Relaxed structures: P42/mnm CrO2(110) on Pmmn CuTe(001)

4 cells of CrO2(110) on 6 of CuTe(001), with [1-10] along [100]; the film is strained by +2.5% and +2.5% in the plane and −2.8% along its normal. The learned potential PET-MAD placed the film on the substrate, for up to three pairs of terminations. DFT then relaxed up to 6 Å on each side of the interface, with the rest of the substrate held and the rest of the film rigid, and the same atoms of each slab alone.

The interface (32 Cr, 24 Cu, 64 O and 24 Te atoms), relaxed in r2SCAN+rVV10:
144
Lattice="6.3897 0 0 0 11.9533 0 0 0 38.4" pbc="T T F"
Te 1.595 3.971 6.953
Te 4.79 3.971 6.953
Te 1.595 7.956 6.953
Te 4.79 7.956 6.953
Te 1.595 11.94 6.953
Te 4.79 11.94 6.953
Cu 1.599 1.978 8.616
Cu 4.794 1.978 8.616
Cu 1.599 5.963 8.616
Cu 4.794 5.963 8.616
Cu 1.599 9.947 8.616
Cu 4.794 9.947 8.616
Cu 0.006 3.976 9.134
Cu 3.2 3.976 9.134
Cu 0.006 7.96 9.134
Cu 3.2 7.96 9.134
Cu 0.006 11.945 9.134
Cu 3.2 11.945 9.134
Te 3.192 1.985 10.788
Te 6.387 1.985 10.788
Te 3.192 5.969 10.788
Te 6.387 5.969 10.788
Te 3.192 9.953 10.788
Te 6.387 9.953 10.788
Te 1.625 3.983 14.001
Te 4.822 3.998 13.998
Te 1.624 7.958 14.023
Te 4.822 7.958 14.026
Te 1.625 11.935 13.997
Te 4.822 11.919 13.999
Cu 1.633 1.984 15.633
Cu 1.63 5.97 15.649
Cu 1.633 9.946 15.648
Cu 4.82 1.981 15.657
Cu 4.824 5.972 15.718
Cu 4.822 9.947 15.718
Cu 3.267 3.975 16.168
Cu 6.379 3.973 16.166
Cu 3.276 7.959 16.222
Cu 6.372 7.96 16.222
Cu -0.001 11.944 16.161
Cu 3.257 11.943 16.165
Te 0.096 1.98 17.814
Te 3.163 1.981 17.817
Te 0.134 5.954 17.859
Te 3.124 5.955 17.859
Te 0.132 9.965 17.857
Te 3.127 9.963 17.858
O 4.843 0.471 19.977
O 4.843 3.439 19.972
O 4.843 6.415 19.953
O 4.843 9.443 19.952
O 0.441 1.949 21.105
O 2.86 1.949 21.11
Cr 4.845 1.939 21.116
O 0.44 4.924 21.076
O 2.861 4.923 21.081
Cr 4.846 4.901 21.08
O 0.438 7.925 21.056
O 2.862 7.926 21.061
Cr 4.847 7.919 21.081
O 0.44 10.926 21.077
O 2.861 10.927 21.081
Cr 4.846 10.932 21.087
Cr 1.651 0.453 21.335
Cr 1.651 3.445 21.336
Cr 1.651 6.434 21.311
Cr 1.651 9.418 21.311
O 4.847 0.447 22.373
O 4.846 3.436 22.372
O 4.847 6.419 22.351
O 4.847 9.414 22.352
O 1.65 0.451 23.082
O 1.65 3.442 23.082
O 1.65 6.429 23.07
O 1.65 9.416 23.07
Cr 4.846 0.451 24.232
Cr 4.846 3.442 24.231
Cr 4.846 6.429 24.214
Cr 4.846 9.415 24.216
Cr 1.651 1.945 24.315
O 3.592 1.945 24.26
O 6.1 1.945 24.261
Cr 1.651 4.938 24.309
O 3.593 4.935 24.258
O 6.099 4.935 24.259
Cr 1.651 7.922 24.304
O 3.594 7.921 24.257
O 6.098 7.921 24.256
Cr 1.651 10.906 24.309
O 3.593 10.907 24.264
O 6.099 10.907 24.263
O 1.652 0.451 25.493
O 1.652 3.439 25.493
O 1.652 6.427 25.493
O 1.652 9.415 25.493
O 4.846 0.451 26.131
O 4.846 3.439 26.131
O 4.846 6.427 26.131
O 4.846 9.415 26.131
Cr 1.652 0.451 27.326
O 0.39 1.945 27.326
O 2.913 1.945 27.326
Cr 4.846 1.945 27.326
Cr 1.652 3.439 27.326
O 0.39 4.933 27.326
O 2.913 4.933 27.326
Cr 4.846 4.933 27.326
Cr 1.652 6.427 27.326
O 0.39 7.921 27.326
O 2.913 7.921 27.326
Cr 4.846 7.921 27.326
Cr 1.652 9.415 27.326
O 0.39 10.91 27.326
O 2.913 10.91 27.326
Cr 4.846 10.91 27.326
O 4.846 0.451 28.522
O 4.846 3.439 28.522
O 4.846 6.427 28.522
O 4.846 9.415 28.522
O 1.652 0.451 29.159
O 1.652 3.439 29.159
O 1.652 6.427 29.159
O 1.652 9.415 29.159
Cr 4.846 0.451 30.355
Cr 1.652 1.945 30.355
O 3.585 1.945 30.355
O 6.108 1.945 30.355
Cr 4.846 3.439 30.355
Cr 1.652 4.933 30.355
O 3.585 4.933 30.355
O 6.108 4.933 30.355
Cr 4.846 6.427 30.355
Cr 1.652 7.921 30.355
O 3.585 7.921 30.355
O 6.108 7.921 30.355
Cr 4.846 9.415 30.355
Cr 1.652 10.91 30.355
O 3.585 10.91 30.355
O 6.108 10.91 30.355
O 1.652 0.451 31.55
O 1.652 3.439 31.55
O 1.652 6.427 31.55
O 1.652 9.415 31.55

The strained slab of P42/mnm CrO2(110) alone (32 Cr and 64 O atoms), relaxed in r2SCAN+rVV10:
96
Lattice="6.3897 0 0 0 11.9533 0 0 0 25.6" pbc="T T F"
O 4.877 0.463 7.025
O 4.877 3.451 7.025
O 4.877 6.439 7.025
O 4.877 9.428 7.025
Cr 4.877 1.916 8.038
Cr 4.877 4.904 8.037
Cr 4.877 7.892 8.037
Cr 4.877 10.881 8.037
O 0.474 1.946 8.073
O 2.89 1.946 8.072
O 0.475 4.934 8.073
O 2.89 4.934 8.072
O 0.474 7.923 8.073
O 2.89 7.923 8.072
O 0.475 10.911 8.073
O 2.89 10.911 8.072
Cr 1.682 0.454 8.306
Cr 1.682 3.443 8.306
Cr 1.682 6.431 8.306
Cr 1.683 9.419 8.306
O 4.878 0.437 9.368
O 4.878 3.426 9.368
O 4.878 6.414 9.368
O 4.878 9.403 9.368
O 1.682 0.448 10.059
O 1.681 3.436 10.059
O 1.681 6.424 10.059
O 1.681 9.413 10.059
Cr 4.877 0.453 11.214
Cr 4.877 3.442 11.214
Cr 4.877 6.43 11.214
O 6.13 7.918 11.249
Cr 4.877 9.418 11.214
Cr 1.682 1.942 11.297
O 3.624 1.942 11.252
O 6.13 1.942 11.25
Cr 1.682 4.93 11.297
O 3.624 4.93 11.252
O 6.13 4.93 11.25
Cr 1.682 7.918 11.297
O 3.624 7.918 11.252
Cr 1.682 10.907 11.297
O 3.624 10.907 11.252
O 6.13 10.907 11.25
O 1.682 0.446 12.481
O 1.682 3.434 12.481
O 1.682 6.422 12.481
O 1.682 9.411 12.481
O 4.877 0.446 13.119
O 4.877 3.434 13.119
O 4.877 6.422 13.119
O 4.877 9.411 13.119
Cr 1.682 0.446 14.314
O 0.421 1.94 14.314
O 2.943 1.94 14.314
Cr 4.877 1.94 14.314
Cr 1.682 3.434 14.314
O 0.421 4.928 14.314
O 2.943 4.928 14.314
Cr 4.877 4.928 14.314
Cr 1.682 6.422 14.314
O 0.421 7.916 14.314
O 2.943 7.916 14.314
Cr 4.877 7.916 14.314
Cr 1.682 9.411 14.314
O 0.421 10.905 14.314
O 2.943 10.905 14.314
Cr 4.877 10.905 14.314
O 4.877 0.446 15.51
O 4.877 3.434 15.51
O 4.877 6.422 15.51
O 4.877 9.411 15.51
O 1.682 0.446 16.147
O 1.682 3.434 16.147
O 1.682 6.422 16.147
O 1.682 9.411 16.147
Cr 4.877 0.446 17.343
Cr 1.682 1.94 17.343
O 3.616 1.94 17.343
O 6.138 1.94 17.343
Cr 4.877 3.434 17.343
Cr 1.682 4.928 17.343
O 3.616 4.928 17.343
O 6.138 4.928 17.343
Cr 4.877 6.422 17.343
Cr 1.682 7.916 17.343
O 3.616 7.916 17.343
O 6.138 7.916 17.343
Cr 4.877 9.411 17.343
Cr 1.682 10.905 17.343
O 3.616 10.905 17.343
O 6.138 10.905 17.343
O 1.682 0.446 18.538
O 1.682 3.434 18.538
O 1.682 6.422 18.538
O 1.682 9.411 18.538
